Relaxed structures from a DFT study of an O vacancy near the interface of orthorhombic Hf0.5Zr0.5O2(100) on amorphous SiO2

They can include metastable forms and reference structures, such as a clean host or a free molecule. Learned potentials proposed many of the starting structures, and made any amorphous part.

A periodic cell (Hf50O347Si74Zr50), relaxed in HSE06:
521
Lattice="11.3553 11.343 0 -11.2586 11.343 0 0 0 25.8547" pbc="T T T"
O -1.601 7.967 0.018
O -1.551 19.303 0.014
O -0.031 21.574 0.045
O -0.08 10.232 0.056
O -4.477 12.376 0.096
O 2.908 5.968 0.16
O -6.342 7.641 0.243
O 4.986 7.613 0.241
O 6.807 12.393 0.181
O -1.922 13.177 0.219
O 2.938 17.334 0.159
O 0.372 6.774 0.309
O -4.028 8.836 0.254
O 7.297 8.823 0.257
O 9.377 13.225 0.293
O 0.412 18.108 0.316
O -8.832 10.92 0.391
O 2.483 10.892 0.368
O -6.298 15.476 0.365
O 4.964 15.472 0.411
Zr -2.129 15.428 0.917
Zr -2.181 4.117 0.964
Hf 1.11 4.968 0.964
Hf 3.587 9.252 1.024
Zr -8.837 13.165 0.959
Zr 2.471 13.162 0.976
Hf 1.157 16.31 0.974
Hf -7.732 9.289 1.074
Zr -0.002 8.574 1.214
Zr 0.05 19.919 1.202
Zr 4.669 5.806 1.307
Zr -4.459 10.691 1.261
Zr 6.845 10.666 1.275
Hf -5.312 14.099 1.304
Zr 4.703 17.173 1.303
Hf -3.073 7.386 1.404
Hf -0.79 11.929 1.429
Hf 10.523 11.932 1.438
Hf 5.973 14.117 1.371
Hf -3.01 18.718 1.405
O -2.507 10.729 1.742
O 8.802 10.738 1.748
O -6.993 12.957 1.763
O 4.3 12.961 1.797
O -0.343 15.031 1.835
O -0.387 3.711 1.855
O -4.71 6.197 1.874
O 1.879 8.452 1.871
O -4.654 17.546 1.873
O 1.918 19.794 1.895
O 2.026 3.396 2.442
O -5.971 10.086 2.398
O 5.319 10.084 2.39
O -3.568 14.661 2.384
O 7.743 14.665 2.439
O 0.937 1.085 2.459
O 0.979 12.424 2.461
O 2.067 14.737 2.461
O -2.415 5.606 2.594
O -1.398 7.922 2.566
O -2.36 16.938 2.585
O -1.342 19.265 2.563
O 3.199 5.58 2.65
O -7.145 7.913 2.67
O 4.165 7.909 2.659
O -0.273 10.221 2.695
O -4.763 12.361 2.71
O 3.25 16.92 2.654
O -0.22 21.564 2.689
O 6.534 12.356 2.75
O 0.709 6.161 2.932
O 0.757 17.484 2.933
O -3.81 8.677 2.965
O 7.495 8.694 2.952
O -8.278 10.747 3.029
O 3.018 10.763 3.05
O -5.962 15.396 2.959
O 5.346 15.39 3.005
O -1.506 1.622 3.103
O -1.468 12.967 3.086
Zr 0.26 2.844 3.621
Zr 2.43 7.327 3.613
Zr -6.649 11.854 3.602
Zr 4.646 11.851 3.618
Zr 0.306 14.184 3.618
Zr -4.195 16.455 3.638
Zr 2.476 18.665 3.623
Zr -4.245 5.116 3.66
Zr -2.037 9.687 3.725
Zr 9.273 9.693 3.721
Hf 3.44 4.075 4.01
Hf -0.996 6.298 4.024
Hf -5.646 8.591 3.964
Hf 5.659 8.59 3.957
Hf -10.04 10.878 3.983
Hf 1.261 10.88 3.988
Hf -3.301 13.151 4.006
Hf 8.005 13.152 4.024
Hf 3.484 15.418 4.027
Hf -0.951 17.637 4.018
O -0.948 4.247 4.527
O -5.463 6.538 4.479
O 5.847 6.536 4.468
O 1.267 8.794 4.504
O -3.195 11.105 4.521
O 8.12 11.103 4.534
O -7.734 13.333 4.453
O 3.576 13.338 4.479
O -0.902 15.583 4.522
O 1.318 20.138 4.507
O 0.522 1.28 5.024
O -6.231 10.348 5.018
O 5.078 10.343 5.024
O 0.564 12.625 5.027
O -3.946 14.898 5.033
O 2.767 5.817 5.113
O -1.725 8.093 5.058
O 7.357 14.903 5.062
O 2.812 17.158 5.12
O -1.678 19.436 5.052
O 1.696 3.55 5.229
O -2.823 5.825 5.228
O 1.74 14.891 5.242
O -2.775 17.165 5.221
O -7.345 8.08 5.269
O 3.963 8.081 5.267
O -0.583 10.375 5.278
O -5.054 12.639 5.322
O -0.529 21.72 5.272
O 6.26 12.637 5.352
O 0.2 6.541 5.715
O -4.325 8.831 5.666
O 6.981 8.827 5.66
O -8.82 11.096 5.709
O 2.482 11.097 5.723
O -2.075 13.37 5.742
O -6.551 15.614 5.694
O 4.749 15.615 5.715
O 0.247 17.879 5.711
O 9.238 13.378 5.751
Zr -2.195 4.085 6.304
Zr 4.58 6.347 6.278
Zr 0.083 8.633 6.273
Zr -4.446 10.892 6.281
Zr 6.862 10.886 6.289
Zr -8.945 13.143 6.279
Zr 2.362 13.142 6.29
Zr -2.144 15.424 6.294
Zr 4.628 17.69 6.288
Zr 0.13 19.974 6.27
Hf -3.179 7.432 6.596
Hf -7.651 9.684 6.609
Hf 3.656 9.685 6.615
Hf -0.889 11.979 6.613
Hf 10.42 11.979 6.609
Hf -3.131 18.774 6.588
Hf 1.372 5.141 6.656
Hf -5.395 14.225 6.653
Hf 5.911 14.227 6.67
Hf 1.415 16.481 6.661
O -4.878 6.257 7.117
O 1.924 8.583 7.141
O -4.831 17.6 7.11
O 1.973 19.925 7.136
O -0.357 4.003 7.172
O -2.628 10.852 7.178
O 8.68 10.859 7.182
O -7.119 13.105 7.178
O 4.181 13.11 7.2
O -0.314 15.34 7.174
O 0.828 1.147 7.586
O -1.409 7.971 7.644
O -5.898 10.249 7.641
O 5.406 10.253 7.65
O 0.875 12.49 7.596
O -1.364 19.312 7.637
O 3.15 5.677 7.687
O -3.633 14.791 7.706
O 7.675 14.795 7.721
O 3.193 17.018 7.69
O -2.532 5.706 7.849
O -0.27 10.231 7.837
O -2.484 17.044 7.842
O -0.223 21.572 7.826
O 1.991 3.409 7.934
O -7.037 7.996 7.871
O 4.27 8 7.875
O -4.736 12.518 7.974
O 6.567 12.523 7.996
O 2.032 14.753 7.955
O 0.762 6.29 8.339
O -3.782 8.589 8.322
O 7.521 8.594 8.316
O 0.806 17.634 8.335
O -1.532 1.783 8.417
O -8.234 10.844 8.362
O 3.072 10.84 8.378
O -1.484 13.121 8.416
O -6.012 15.323 8.406
O 5.293 15.324 8.424
Zr 0.178 2.903 8.946
Zr -4.367 5.238 8.917
Zr 2.5 7.452 8.885
Zr -2.08 9.753 8.887
Zr 9.224 9.755 8.884
Zr -4.321 16.581 8.907
Zr 2.549 18.788 8.88
Zr -6.515 11.999 8.952
Zr 4.79 12.002 8.97
Zr 0.227 14.235 8.955
Hf -10.082 10.836 9.143
Hf -1.093 6.438 9.186
Hf 1.227 10.834 9.158
Hf -1.047 17.777 9.178
Hf 3.427 4.059 9.345
Hf -5.6 8.72 9.284
Hf 5.707 8.727 9.29
Hf -3.326 13.286 9.346
Hf 7.983 13.29 9.357
Hf 3.474 15.393 9.362
O -5.603 6.63 9.687
O 5.709 6.634 9.685
O 1.218 8.786 9.673
O 1.266 20.128 9.656
O -0.989 4.38 9.827
O -0.929 15.717 9.834
O -3 11.298 9.973
O 8.318 11.304 9.979
O -7.715 13.334 9.984
O 3.592 13.329 10.016
O 0.646 1.234 10.091
O 0.7 12.575 10.105
O -1.704 8.179 10.239
O -6.131 10.489 10.228
O 5.184 10.494 10.242
O -1.653 19.518 10.226
O 2.736 5.851 10.255
O 2.776 17.186 10.255
O -2.89 5.997 10.407
O -0.588 10.399 10.375
O -3.95 15.069 10.401
O 7.353 15.074 10.414
O -2.843 17.335 10.394
O -0.537 21.741 10.359
O -7.415 8.222 10.547
O 1.611 3.567 10.619
O 3.897 8.229 10.564
O -5.06 12.82 10.624
O 6.253 12.822 10.646
O 1.663 14.898 10.659
O -4.283 8.983 10.94
O 7.03 8.989 10.938
O 0.011 6.583 11.017
O -6.591 15.678 11.039
O 0.055 17.917 11.014
O -2.14 2.244 11.141
O -9.031 10.869 11.112
O 2.275 10.866 11.141
O -2.095 13.577 11.134
O 4.714 15.679 11.053
Zr 4.456 6.436 11.449
Zr 4.495 17.772 11.447
Zr 0.17 20.03 11.442
Zr -2.266 4.306 11.497
Zr 0.117 8.691 11.464
Zr -9.083 12.919 11.5
Zr 2.219 12.911 11.536
Zr -2.215 15.643 11.489
Zr -4.576 10.989 11.674
Zr 6.73 10.992 11.695
Hf -1.286 11.774 11.672
Hf 10.025 11.779 11.657
Hf -3.079 7.586 11.841
Hf -3.027 18.928 11.826
Hf 1.233 5.291 11.853
Hf 1.261 16.62 11.867
Hf -5.353 14.419 12.102
Hf 5.945 14.419 12.118
O -4.931 6.419 12.153
O 6.381 6.416 12.154
O 1.801 8.278 12.319
Hf -7.968 9.523 12.314
O 1.855 19.611 12.292
Hf 3.334 9.527 12.363
O -0.443 4.023 12.508
O -0.413 15.347 12.544
O 0.273 1.515 12.587
O -2.868 11.155 12.595
O 8.448 11.165 12.595
O 0.31 12.845 12.602
O 2.996 5.868 12.833
O 3.036 17.185 12.831
O -1.431 8.218 12.904
O -1.377 19.565 12.876
O -0.305 21.708 12.935
O -2.538 5.834 13.001
O -0.368 10.36 12.964
O -7.802 12.376 12.959
O 3.491 12.358 13.007
O -2.478 17.18 12.976
O -6.157 10.426 13.065
O 5.154 10.433 13.106
O -5.191 12.642 13.128
O 6.114 12.646 13.144
O -6.703 7.773 13.178
O 4.618 7.775 13.197
O -3.804 15.188 13.219
O 7.485 15.189 13.235
O 1.89 3.318 13.26
O 1.896 14.628 13.343
Si 0.281 2.898 13.398
Si 0.285 14.211 13.446
O -4.03 8.325 13.529
O 7.291 8.324 13.52
Si -5.212 7.278 13.566
Si 6.112 7.276 13.571
O -6.728 14.808 13.559
O 4.549 14.786 13.572
O 0.793 5.882 13.771
Si -6.484 11.879 13.768
Si 4.828 11.891 13.807
O 0.836 17.221 13.782
Si -1.001 9.317 14.047
Si -0.941 20.664 14.013
Si -3.436 16.531 14.134
Si -3.512 5.191 14.152
O -8.613 9.894 14.176
O 2.689 9.886 14.229
Si 2.262 6.171 14.328
Si 2.312 17.502 14.324
Si 3.164 3.554 14.369
Si 3.197 14.882 14.411
O -4.838 6.061 14.61
O -4.755 17.402 14.611
O -0.275 2.704 14.85
O 0.336 20.111 14.816
O 0.275 8.771 14.858
O -0.364 13.952 14.861
O 9.186 9.642 15.123
O 2.894 4.93 15.163
O 2.488 7.477 15.229
Si 1.84 8.972 15.238
O -2.132 9.642 15.163
O 2.939 16.275 15.179
O 2.558 18.824 15.194
Si 1.904 20.312 15.181
O -6.523 12.02 15.394
O 4.822 12.065 15.433
O -2.656 5.014 15.507
O -8.394 13.737 15.458
O 2.934 13.747 15.535
O -2.542 16.353 15.464
O 0.34 11.639 16.032
O -10.918 11.68 15.994
Si -0.248 1.818 16.197
Si -0.282 13.105 16.239
Si -7.17 13.184 16.349
Si 4.181 13.22 16.41
O -1.754 18.738 16.43
O -1.881 7.389 16.452
O -6.177 14.471 16.521
O 9.558 13 16.613
O 5.141 14.534 16.595
Si -2.064 20.323 16.617
Si -1.942 5.804 16.742
Si -2.14 8.979 16.661
Si -1.854 17.153 16.707
O 1.808 20.932 16.696
O 1.738 9.595 16.759
O -1.788 12.887 16.783
O -0.533 5.066 17.048
O -0.446 16.434 17.07
Si 0.478 10.513 17.213
Si 0.572 21.873 17.151
O 0.556 2.7 17.286
O 0.559 14.027 17.262
O 7.772 9.165 17.425
O -0.889 9.658 17.439
O -3.766 14.415 17.424
O 7.562 14.458 17.423
O -0.833 21.065 17.386
O -3.519 9.238 17.521
O -7.634 12.749 17.844
Si -5.25 14.915 17.767
Si 6.1 14.973 17.825
O 3.751 12.767 17.913
Si 8.785 13.556 17.911
Si -2.55 13.576 18.031
Si -0.201 3.873 18.107
O -2.687 5.616 18.146
Si -0.143 15.216 18.105
O -5.214 16.499 18.133
O -2.677 16.944 18.058
O 6.148 16.552 18.226
O -10.488 11.36 18.514
O 0.651 11.381 18.578
O -1.521 3.143 18.734
O 8.228 12.293 18.73
O -1.484 14.557 18.753
Si 7.085 8.926 18.905
Si -4.207 9 18.999
O -5.772 14.081 19.043
Si -3.962 17.159 18.968
Si -3.959 5.881 19.068
O -3.134 12.484 19.051
O 5.614 14.122 19.107
O -5.835 9.053 19.22
O 5.482 9.087 19.237
O 0.72 4.407 19.291
O 7.287 7.381 19.284
Si -7.076 13.175 19.323
O 0.805 15.661 19.305
O -3.922 7.458 19.379
Si 4.317 13.205 19.388
O 1.337 6.957 19.714
O 1.323 18.21 19.674
O 7.848 9.948 19.899
O -3.597 10.099 20.038
Si 8.544 11.395 20.027
O 0.62 20.688 20.006
Si 0.392 22.269 19.997
O 0.56 9.412 20.129
Si 0.232 10.977 20.091
O -6.637 11.839 20.094
O 10.111 11.237 20.231
O 4.773 11.886 20.176
Si -2.884 11.541 20.346
Si 1.231 5.475 20.357
O -8.229 8.657 20.397
O -8.024 13.984 20.376
O 3.359 14.007 20.436
O -3.818 16.377 20.362
Si 1.248 16.755 20.374
O -3.826 5.113 20.475
O 3.112 8.767 20.491
O -1.304 11.261 20.465
Si 1.583 19.546 20.546
Si 1.572 8.281 20.62
Si -6.634 8.75 20.616
Si 4.724 8.801 20.668
O 2.705 5.109 20.878
O 2.715 16.447 20.943
O -10.151 11.686 21.148
O 1.077 11.81 21.165
O 8.015 12.197 21.296
O -6.152 15.543 21.264
O 5.152 15.697 21.273
Si 3.558 3.868 21.424
O -6.1 7.418 21.369
O 5.226 7.434 21.385
Si 3.636 15.252 21.471
Si -4.626 15.833 21.645
O 0.254 5.53 21.652
O -6.319 9.902 21.706
O 5.118 9.947 21.749
Si -6.558 11.481 21.674
Si 6.658 15.966 21.738
O 0.262 16.831 21.662
Si 4.762 11.512 21.756
O -3.887 14.449 22.044
O 1.077 7.959 22.131
O 1.075 19.275 22.064
Si -3.827 12.829 22.217
O 7.316 14.601 22.271
O -7.91 11.85 22.43
O 3.334 11.752 22.411
O -5.346 12.279 22.374
Si 7.302 13.007 22.456
Si -9.504 11.963 22.587
Si 1.766 11.992 22.596
O 5.802 12.429 22.583
Si 0.49 6.615 22.839
O -4.713 16.995 22.787
Si 0.507 17.949 22.82
O -4.785 5.768 22.882
Si 5.532 6.923 22.896
Si -5.825 7.012 22.915
O 3.295 3.662 23.013
O 3.415 15.017 23.063
O 1.371 2.078 23.174
O 1.458 13.462 23.196
O 4.161 6.588 23.671
O -0.871 6.738 23.692
O -9.996 10.874 23.692
O 1.245 10.903 23.688
O -3.089 12.666 23.681
O 4.158 18.018 23.675
O -0.847 18.08 23.684
O 1.663 6.196 23.848
O 6.25 8.102 23.772
O -5.124 8.221 23.756
O 8.155 12.74 23.807
O 1.683 17.579 23.845
Si 2.474 2.832 24.138
Si 2.568 14.184 24.169
Si 2.888 6.892 24.659
Si 2.89 18.284 24.677
O -7.953 13.087 24.977
O 3.373 13.074 25
O 2.739 8.426 25.138
Si -3.283 13.197 25.185
O 2.734 19.809 25.182
Si -1.092 6.429 25.284
Si 5.927 8.623 25.25
Si -5.414 8.668 25.263
Si -10.134 11.07 25.274
Si 1.167 11.071 25.277
Si 7.995 13.237 25.308
Si -1.045 17.765 25.277
O 1.85 3.561 25.501
O 1.93 14.905 25.528
O -0.55 16.126 25.532
O -0.609 4.791 25.551
O -6.083 10.091 25.645
O 5.252 10.053 25.61
O -3.762 14.701 25.562
O 7.504 14.736 25.666
O 0.605 1.189 25.787
O -2.646 5.886 25.833
O 0.666 12.534 25.799
O -2.593 17.216 25.828
